Relaxed surfaces of Sc5Ni8B6C7 (I4/mmm)

Miller indices refer to the conventional cell with roughly a = 3.4 Å, c = 46.2 Å. A slab's termination, or an adsorbate's site, needn't be the most stable one. Unless it was free, the lattice is the bulk crystal's, which may come from another functional.

A (001) slab with CO added as an adsorbate (B24C29Ni32OSc20), relaxed in HSE06+D4 with the first 84 atoms held:
106
Lattice="6.715 0 0 0 6.715 0 0 0 35.9637" pbc="T T F"
C 0 0 6.158
C 3.358 0 6.158
C 0 3.358 6.158
C 3.358 3.358 6.158
Sc 1.679 1.679 6.378
Sc 5.036 1.679 6.378
Sc 1.679 5.036 6.378
Sc 5.036 5.036 6.378
C 0 0 7.538
C 3.358 0 7.538
C 0 3.358 7.538
C 3.358 3.358 7.538
Ni 1.679 0 8.739
Ni 5.036 0 8.739
Ni 0 1.679 8.739
Ni 3.358 1.679 8.739
Ni 1.679 3.358 8.739
Ni 5.036 3.358 8.739
Ni 0 5.036 8.739
Ni 3.358 5.036 8.739
B 1.679 1.679 9.961
B 5.036 1.679 9.961
B 1.679 5.036 9.961
B 5.036 5.036 9.961
Sc 0 0 11.334
Sc 3.358 0 11.334
Sc 0 3.358 11.334
Sc 3.358 3.358 11.334
C 1.679 1.679 11.438
C 5.036 1.679 11.438
C 1.679 5.036 11.438
C 5.036 5.036 11.438
B 1.679 1.679 12.91
B 5.036 1.679 12.91
B 1.679 5.036 12.91
B 5.036 5.036 12.91
Ni 1.679 0 14.08
Ni 5.036 0 14.08
Ni 0 1.679 14.08
Ni 3.358 1.679 14.08
Ni 1.679 3.358 14.08
Ni 5.036 3.358 14.08
Ni 0 5.036 14.08
Ni 3.358 5.036 14.08
B 0 0 15.25
B 3.358 0 15.25
B 0 3.358 15.25
B 3.358 3.358 15.25
C 0 0 16.732
C 3.358 0 16.732
Sc 1.679 1.679 16.732
Sc 5.036 1.679 16.732
C 0 3.358 16.732
C 3.358 3.358 16.732
Sc 1.679 5.036 16.732
Sc 5.036 5.036 16.732
B 0 0 18.213
B 3.358 0 18.213
B 0 3.358 18.213
B 3.358 3.358 18.213
Ni 1.679 0 19.384
Ni 5.036 0 19.384
Ni 0 1.679 19.384
Ni 3.358 1.679 19.384
Ni 1.679 3.358 19.384
Ni 5.036 3.358 19.384
Ni 0 5.036 19.384
Ni 3.358 5.036 19.384
B 1.679 1.679 20.554
B 5.036 1.679 20.554
B 1.679 5.036 20.554
B 5.036 5.036 20.554
C 1.679 1.679 22.026
C 5.036 1.679 22.026
C 1.679 5.036 22.026
C 5.036 5.036 22.026
Sc 0 0 22.13
Sc 3.358 0 22.13
Sc 0 3.358 22.13
Sc 3.358 3.358 22.13
B 1.679 1.679 23.502
B 5.036 1.679 23.502
B 1.679 5.036 23.502
B 5.036 5.036 23.502
Ni 1.699 0.007 24.686
Ni 5.01 0.002 24.67
Ni 3.352 1.711 24.708
Ni 1.658 3.349 24.657
Ni 5.048 3.357 24.659
Ni 3.357 5.008 24.695
Ni 0.004 5.075 24.71
Ni 0.004 1.639 24.751
C 0.002 3.358 25.815
C 3.351 6.67 25.836
C 3.413 3.403 25.89
C 6.643 6.683 25.907
Sc 1.727 5.016 26.935
Sc 5.048 5.019 26.958
Sc 5.055 1.671 27.096
C 3.376 0.016 27.192
C 3.368 3.33 27.242
C 0.051 3.399 27.166
C 0.102 6.714 27.29
Sc 1.754 1.693 27.467
C 6.571 0.831 28.43
O 0.82 1.137 29.223
